Relaxed structures from a DFT study of SiH3F adsorbed on Co/Si-terminated CoSi(100)

They can include metastable forms and reference structures, such as a clean host or a free molecule. Learned potentials proposed many of the starting structures, and made any amorphous part.

A slab (Co48FH3Si49), relaxed in rev-vdW-DF2 with the first 48 atoms held:
101
Lattice="12.4992 0 0 -3.1248 9.3744 0 0 0 25" pbc="T T F"
Co 0 2.219 6
Co 6.25 2.219 6
Co 3.125 5.344 6
Co 9.374 5.344 6
Co 0 8.469 6
Co 6.25 8.469 6
Si 0.983 0 6.055
Si 7.232 0 6.055
Si 4.107 3.125 6.055
Si 10.357 3.125 6.055
Si 0.983 6.25 6.055
Si 7.232 6.25 6.055
Si 4.687 0.58 6.874
Si 10.937 0.58 6.874
Co 2.468 1.562 6.929
Co 8.718 1.562 6.929
Si 1.562 3.704 6.874
Si 7.812 3.704 6.874
Co -0.657 4.687 6.929
Co 5.593 4.687 6.929
Si -1.562 6.829 6.874
Si 4.687 6.829 6.874
Co 2.468 7.812 6.929
Co 8.718 7.812 6.929
Co 4.687 2.468 8.21
Co 10.937 2.468 8.21
Co 1.562 5.593 8.21
Co 7.812 5.593 8.21
Co -1.562 8.718 8.21
Co 4.687 8.718 8.21
Si 0.58 1.562 8.264
Si 6.829 1.562 8.264
Si 3.704 4.687 8.264
Si 9.954 4.687 8.264
Si 0.58 7.812 8.264
Si 6.829 7.812 8.264
Co 5.344 0 9.139
Co 11.594 0 9.139
Si 3.125 0.983 9.084
Si 9.374 0.983 9.084
Co 2.219 3.125 9.139
Co 8.469 3.125 9.139
Si 0 4.107 9.084
Si 6.25 4.107 9.084
Co -0.906 6.25 9.139
Co 5.344 6.25 9.139
Si 3.125 7.232 9.084
Si 9.374 7.232 9.084
Co 0.017 2.229 10.429
Co 6.262 2.217 10.425
Co 3.141 5.337 10.423
Co 9.385 5.341 10.419
Co 0.015 8.466 10.421
Co 6.261 8.465 10.427
Si 0.985 0 10.484
Si 7.232 0 10.495
Si 4.111 3.122 10.495
Si 10.361 3.127 10.494
Si 7.232 6.245 10.492
Si 0.986 6.252 10.49
Si 4.696 0.568 11.302
Si 10.942 0.569 11.304
Co 2.485 1.53 11.311
Co 8.733 1.539 11.314
Si 1.579 3.69 11.303
Si 7.818 3.693 11.307
Co 5.615 4.661 11.316
Si -1.549 6.821 11.31
Si 4.691 6.817 11.305
Co 2.484 7.785 11.306
Co 8.729 7.789 11.303
Co -0.653 4.693 11.351
Co 4.734 2.485 12.614
Co 10.992 2.483 12.605
Co 1.614 5.601 12.596
Co 7.869 5.621 12.615
Co -1.527 8.715 12.592
Co 4.73 8.737 12.611
Si 0.615 1.529 12.843
Si 3.734 4.665 12.845
Si 9.984 4.662 12.819
Si 6.85 7.797 12.835
Si 6.861 1.545 12.862
Si 0.602 7.776 12.857
Co 2.219 3.062 13.409
Co 8.467 3.077 13.416
Co 5.335 6.196 13.412
Co 2.203 9.316 13.402
Co 8.463 9.316 13.42
Si 3.221 0.924 13.467
Si 9.471 0.949 13.473
Si 0.112 4.044 13.477
Si 6.352 4.073 13.476
Si 3.214 7.195 13.471
Si 9.45 7.2 13.454
Co -0.882 6.141 13.569
H -0.355 6.778 14.835
Si -1.435 5.584 15.731
F 9.95 4.373 15.791
H -2.114 6.689 16.478
H -0.317 5.055 16.57

A slab (Co48FH3Si49), relaxed in rev-vdW-DF2 with the first 48 atoms held:
101
Lattice="12.4992 0 0 -3.1248 9.3744 0 0 0 25" pbc="T T F"
Co 0 2.219 6
Co 6.25 2.219 6
Co 3.125 5.344 6
Co 9.374 5.344 6
Co 0 8.469 6
Co 6.25 8.469 6
Si 0.983 0 6.055
Si 7.232 0 6.055
Si 4.107 3.125 6.055
Si 10.357 3.125 6.055
Si 0.983 6.25 6.055
Si 7.232 6.25 6.055
Si 4.687 0.58 6.874
Si 10.937 0.58 6.874
Co 2.468 1.562 6.929
Co 8.718 1.562 6.929
Si 1.562 3.704 6.874
Si 7.812 3.704 6.874
Co -0.657 4.687 6.929
Co 5.593 4.687 6.929
Si -1.562 6.829 6.874
Si 4.687 6.829 6.874
Co 2.468 7.812 6.929
Co 8.718 7.812 6.929
Co 4.687 2.468 8.21
Co 10.937 2.468 8.21
Co 1.562 5.593 8.21
Co 7.812 5.593 8.21
Co -1.562 8.718 8.21
Co 4.687 8.718 8.21
Si 0.58 1.562 8.264
Si 6.829 1.562 8.264
Si 3.704 4.687 8.264
Si 9.954 4.687 8.264
Si 0.58 7.812 8.264
Si 6.829 7.812 8.264
Co 5.344 0 9.139
Co 11.594 0 9.139
Si 3.125 0.983 9.084
Si 9.374 0.983 9.084
Co 2.219 3.125 9.139
Co 8.469 3.125 9.139
Si 0 4.107 9.084
Si 6.25 4.107 9.084
Co -0.906 6.25 9.139
Co 5.344 6.25 9.139
Si 3.125 7.232 9.084
Si 9.374 7.232 9.084
Co 0.011 2.216 10.419
Co 6.265 2.213 10.423
Co 3.14 5.343 10.421
Co 9.385 5.339 10.428
Co 0.015 8.478 10.431
Co 6.261 8.467 10.425
Si 0.985 0.004 10.496
Si 4.11 3.129 10.491
Si 10.357 3.119 10.494
Si 7.232 6.249 10.494
Si 0.986 6.25 10.485
Si 4.111 9.373 10.495
Si 4.704 0.565 11.303
Si 10.944 0.568 11.305
Co 8.741 1.536 11.317
Co 2.472 1.568 11.349
Si 1.578 3.696 11.309
Si 7.816 3.692 11.305
Co -0.645 4.664 11.303
Co 5.608 4.66 11.307
Si -1.558 6.819 11.305
Si 4.696 6.817 11.303
Co 2.485 7.78 11.312
Co 8.733 7.786 11.312
Co 4.739 2.476 12.595
Co 10.995 2.493 12.619
Co 1.6 5.591 12.593
Co 7.854 5.613 12.61
Co -1.509 8.733 12.61
Co 4.734 8.735 12.614
Si 0.613 1.536 12.836
Si 6.859 1.542 12.846
Si 9.974 4.673 12.834
Si 0.614 7.779 12.847
Si 3.729 4.654 12.868
Si 6.861 7.795 12.86
Co 8.46 3.071 13.412
Co -0.914 6.192 13.419
Co 5.331 6.193 13.403
Co 2.219 9.311 13.409
Co 8.465 9.325 13.41
Si 3.236 0.919 13.474
Si 9.478 0.947 13.478
Si 0.073 4.078 13.451
Si 6.34 4.07 13.471
Si 3.222 7.175 13.467
Si 9.47 7.2 13.474
Co 2.246 3.021 13.556
H 2.725 3.633 14.851
H 0.582 1.341 15.65
Si 1.589 2.463 15.687
H 0.939 3.571 16.457
F 2.79 1.89 16.625

A slab (Co48FH3Si49), relaxed in rev-vdW-DF2 with the first 48 atoms held:
101
Lattice="12.4992 0 0 -3.1248 9.3744 0 0 0 25" pbc="T T F"
Co 0 2.219 6
Co 6.25 2.219 6
Co 3.125 5.344 6
Co 9.374 5.344 6
Co 0 8.469 6
Co 6.25 8.469 6
Si 0.983 0 6.055
Si 7.232 0 6.055
Si 4.107 3.125 6.055
Si 10.357 3.125 6.055
Si 0.983 6.25 6.055
Si 7.232 6.25 6.055
Si 4.687 0.58 6.874
Si 10.937 0.58 6.874
Co 2.468 1.562 6.929
Co 8.718 1.562 6.929
Si 1.562 3.704 6.874
Si 7.812 3.704 6.874
Co -0.657 4.687 6.929
Co 5.593 4.687 6.929
Si -1.562 6.829 6.874
Si 4.687 6.829 6.874
Co 2.468 7.812 6.929
Co 8.718 7.812 6.929
Co 4.687 2.468 8.21
Co 10.937 2.468 8.21
Co 1.562 5.593 8.21
Co 7.812 5.593 8.21
Co -1.562 8.718 8.21
Co 4.687 8.718 8.21
Si 0.58 1.562 8.264
Si 6.829 1.562 8.264
Si 3.704 4.687 8.264
Si 9.954 4.687 8.264
Si 0.58 7.812 8.264
Si 6.829 7.812 8.264
Co 5.344 0 9.139
Co 11.594 0 9.139
Si 3.125 0.983 9.084
Si 9.374 0.983 9.084
Co 2.219 3.125 9.139
Co 8.469 3.125 9.139
Si 0 4.107 9.084
Si 6.25 4.107 9.084
Co -0.906 6.25 9.139
Co 5.344 6.25 9.139
Si 3.125 7.232 9.084
Si 9.374 7.232 9.084
Co 0.009 2.216 10.428
Co 6.266 2.217 10.419
Co 9.389 5.343 10.426
Co 3.14 5.359 10.434
Co 0.011 8.465 10.425
Co 6.26 8.463 10.425
Si 4.11 3.126 10.482
Si 10.357 3.124 10.495
Si 7.236 6.248 10.493
Si 0.985 6.259 10.5
Si -2.144 9.37 10.493
Si 4.105 9.373 10.501
Si 4.694 0.576 11.299
Si 10.94 0.567 11.304
Co 2.472 1.546 11.294
Co 8.735 1.529 11.311
Si 1.566 3.7 11.303
Si 7.824 3.69 11.3
Co 5.612 4.65 11.31
Co -0.638 4.665 11.311
Si -1.553 6.82 11.305
Si 4.711 6.819 11.291
Co 8.739 7.786 11.316
Co 2.465 7.82 11.37
Co 4.728 2.462 12.59
Co 10.978 2.486 12.612
Co 1.613 5.613 12.614
Co 7.862 5.609 12.606
Co -1.51 8.744 12.62
Co 4.723 8.713 12.621
Si 0.6 1.552 12.838
Si 3.741 4.65 12.843
Si 6.866 1.534 12.851
Si 9.988 4.67 12.853
Si 0.609 7.797 12.868
Si 6.858 7.795 12.855
Si 3.175 0.964 13.438
Co 2.208 3.074 13.422
Co 8.462 3.068 13.403
Co -0.91 6.202 13.411
Co 5.363 6.177 13.381
Co 8.46 9.32 13.409
Si 9.463 0.941 13.476
Si 6.354 4.046 13.459
Si 0.092 4.075 13.47
Si 3.24 7.126 13.494
Si 9.475 7.193 13.475
Co 2.218 9.33 13.553
H 5.342 0.655 14.908
H 2.831 6.838 15.224
Si 2.363 8.361 15.528
H 1.152 8.074 16.35
F 3.546 8.761 16.554

A slab (Co48FH3Si49), relaxed in rev-vdW-DF2 with the first 48 atoms held:
101
Lattice="12.4992 0 0 -3.1248 9.3744 0 0 0 25" pbc="T T F"
Co 0 2.219 6
Co 6.25 2.219 6
Co 3.125 5.344 6
Co 9.374 5.344 6
Co 0 8.469 6
Co 6.25 8.469 6
Si 0.983 0 6.055
Si 7.232 0 6.055
Si 4.107 3.125 6.055
Si 10.357 3.125 6.055
Si 0.983 6.25 6.055
Si 7.232 6.25 6.055
Si 4.687 0.58 6.874
Si 10.937 0.58 6.874
Co 2.468 1.562 6.929
Co 8.718 1.562 6.929
Si 1.562 3.704 6.874
Si 7.812 3.704 6.874
Co -0.657 4.687 6.929
Co 5.593 4.687 6.929
Si -1.562 6.829 6.874
Si 4.687 6.829 6.874
Co 2.468 7.812 6.929
Co 8.718 7.812 6.929
Co 4.687 2.468 8.21
Co 10.937 2.468 8.21
Co 1.562 5.593 8.21
Co 7.812 5.593 8.21
Co -1.562 8.718 8.21
Co 4.687 8.718 8.21
Si 0.58 1.562 8.264
Si 6.829 1.562 8.264
Si 3.704 4.687 8.264
Si 9.954 4.687 8.264
Si 0.58 7.812 8.264
Si 6.829 7.812 8.264
Co 5.344 0 9.139
Co 11.594 0 9.139
Si 3.125 0.983 9.084
Si 9.374 0.983 9.084
Co 2.219 3.125 9.139
Co 8.469 3.125 9.139
Si 0 4.107 9.084
Si 6.25 4.107 9.084
Co -0.906 6.25 9.139
Co 5.344 6.25 9.139
Si 3.125 7.232 9.084
Si 9.374 7.232 9.084
Co 0.016 2.218 10.421
Co 6.261 2.214 10.428
Co 3.136 5.342 10.425
Co 9.389 5.354 10.431
Co 0.016 8.463 10.423
Co 6.26 8.466 10.419
Si 0.985 0.004 10.491
Si 4.107 3.124 10.494
Si 10.361 3.126 10.483
Si 0.986 6.248 10.495
Si 7.234 6.254 10.498
Si 4.107 9.369 10.493
Si 4.691 0.567 11.306
Si 10.952 0.572 11.307
Co 2.484 1.536 11.307
Co 8.73 1.539 11.302
Si 1.571 3.693 11.303
Si 7.817 3.694 11.305
Co -0.639 4.656 11.311
Co 5.608 4.661 11.311
Si -1.545 6.815 11.303
Si 4.695 6.818 11.305
Co 2.491 7.786 11.317
Co 8.721 7.818 11.352
Co 4.731 2.488 12.61
Co 10.975 2.465 12.591
Co 1.608 5.61 12.614
Co 7.866 5.607 12.611
Co -1.511 8.726 12.595
Co 4.745 8.744 12.618
Si 6.851 1.547 12.835
Si 9.991 4.652 12.845
Si 0.61 7.791 12.846
Si 6.862 7.788 12.839
Si 0.607 1.529 12.868
Si 3.736 4.671 12.859
Si 9.452 0.95 13.447
Co 2.207 3.069 13.402
Co 8.464 3.064 13.416
Co -0.904 6.186 13.408
Co 5.341 6.2 13.408
Co 2.211 9.321 13.412
Si 3.215 0.946 13.471
Si 0.097 4.05 13.467
Si 6.346 4.074 13.472
Si 3.229 7.196 13.477
Si 9.488 7.167 13.472
Co 8.496 9.273 13.559
H 12.114 0.511 14.847
H 6.898 7.548 15.679
Si 7.912 8.664 15.699
F 10.249 0.497 16.467
H 9.009 8.233 16.619

A slab (Co48FH3Si49), relaxed in rev-vdW-DF2 with the first 48 atoms held:
101
Lattice="12.4992 0 0 -3.1248 9.3744 0 0 0 25" pbc="T T F"
Co 0 2.219 6
Co 6.25 2.219 6
Co 3.125 5.344 6
Co 9.374 5.344 6
Co 0 8.469 6
Co 6.25 8.469 6
Si 0.983 0 6.055
Si 7.232 0 6.055
Si 4.107 3.125 6.055
Si 10.357 3.125 6.055
Si 0.983 6.25 6.055
Si 7.232 6.25 6.055
Si 4.687 0.58 6.874
Si 10.937 0.58 6.874
Co 2.468 1.562 6.929
Co 8.718 1.562 6.929
Si 1.562 3.704 6.874
Si 7.812 3.704 6.874
Co -0.657 4.687 6.929
Co 5.593 4.687 6.929
Si -1.562 6.829 6.874
Si 4.687 6.829 6.874
Co 2.468 7.812 6.929
Co 8.718 7.812 6.929
Co 4.687 2.468 8.21
Co 10.937 2.468 8.21
Co 1.562 5.593 8.21
Co 7.812 5.593 8.21
Co -1.562 8.718 8.21
Co 4.687 8.718 8.21
Si 0.58 1.562 8.264
Si 6.829 1.562 8.264
Si 3.704 4.687 8.264
Si 9.954 4.687 8.264
Si 0.58 7.812 8.264
Si 6.829 7.812 8.264
Co 5.344 0 9.139
Co 11.594 0 9.139
Si 3.125 0.983 9.084
Si 9.374 0.983 9.084
Co 2.219 3.125 9.139
Co 8.469 3.125 9.139
Si 0 4.107 9.084
Si 6.25 4.107 9.084
Co -0.906 6.25 9.139
Co 5.344 6.25 9.139
Si 3.125 7.232 9.084
Si 9.374 7.232 9.084
Co 0.005 2.214 10.419
Co 6.259 2.228 10.438
Co 3.138 5.346 10.425
Co 9.389 5.336 10.416
Co 0.016 8.463 10.428
Co 6.239 8.456 10.445
Si 0.985 0.001 10.487
Si 4.109 3.139 10.499
Si 10.352 3.124 10.491
Si 0.98 6.248 10.484
Si 7.235 6.247 10.483
Si 4.107 9.362 10.519
Si 4.687 0.578 11.297
Si 10.933 0.574 11.298
Co 2.486 1.534 11.303
Si 1.564 3.682 11.297
Si 7.831 3.706 11.291
Co -0.642 4.661 11.309
Si -1.555 6.816 11.3
Si 4.696 6.853 11.31
Co 2.503 7.798 11.294
Co 8.752 7.786 11.287
Co 8.709 1.508 11.355
Co 5.592 4.705 11.353
Co 4.716 2.493 12.623
Co 10.983 2.497 12.598
Co 1.582 5.587 12.594
Co 7.87 5.611 12.596
Co -1.518 8.74 12.603
Si 0.606 1.549 12.834
Si 6.833 1.644 12.82
Si 0.6 7.813 12.831
Si 6.917 7.766 12.761
Si 3.729 4.646 12.856
Si 9.993 4.684 12.854
Co 4.751 8.692 12.885
Co 2.201 3.067 13.405
Co 8.464 3.099 13.399
Co -0.906 6.204 13.401
Si 3.083 7.1 13.391
Co 2.225 9.329 13.401
Co 8.469 9.325 13.386
Si 3.206 0.943 13.469
Si 9.509 0.989 13.513
Si 0.083 4.06 13.478
Si 6.354 4.084 13.49
Co 5.346 6.194 13.523
Si 9.474 7.202 13.476
H 6.9 0.146 13.968
Si 5.301 7.816 15.026
H 5.476 6.066 15.079
H 6.5 8.273 15.788
F 4.103 7.989 16.111
